Relaxed crystal structures

SrMg5Ge2 (Immm), relaxed in r2SCAN:
{"group": "Immm", "cell": {"a": 4.325, "b": 8.112, "c": 10.666}, "sites": [["Sr", "2a", 0, 0, 0], ["Mg", "2d", 0.5, 0, 0.5], ["Mg", "8l", 0, 0.1841, 0.3485], ["Ge", "4j", 0.5, 0, 0.242]]}

SrMg5Ge2 (Immm), relaxed in LDA:
{"group": "Immm", "cell": {"a": 4.251, "b": 8.022, "c": 10.41}, "sites": [["Sr", "2a", 0, 0, 0], ["Mg", "2d", 0.5, 0, 0.5], ["Mg", "8l", 0, 0.1845, 0.349], ["Ge", "4j", 0.5, 0, 0.24]]}

Sr8Mg40Ge16B (Fmmm), no spin, relaxed in r2SCAN:
{"group": "Fmmm", "cell": {"a": 17.374, "b": 16.195, "c": 21.492}, "sites": [["B", "4a", 0, 0, 0], ["Sr", "16o", 0.1262, 0.2502, 0], ["Sr", "8i", 0, 0, 0.2526], ["Sr", "8d", 0.25, 0, 0.25], ["Mg", "8g", 0.1295, 0, 0], ["Mg", "8g", 0.3743, 0, 0], ["Mg", "8c", 0, 0.25, 0.25], ["Mg", "8f", 0.25, 0.25, 0.25], ["Mg", "16m", 0, 0.0874, 0.0831], ["Mg", "16m", 0, 0.4076, 0.0743], ["Mg", "32p", 0.25, 0.092, 0.0772], ["Mg", "32p", 0.1252, 0.1578, 0.1759], ["Mg", "32p", 0.376, 0.1583, 0.1735], ["Ge", "16m", 0, 0.2483, 0.1197], ["Ge", "16j", 0.25, 0.25, 0.1223], ["Ge", "16n", 0.1292, 0, 0.1344], ["Ge", "16n", 0.3755, 0, 0.1278]]}
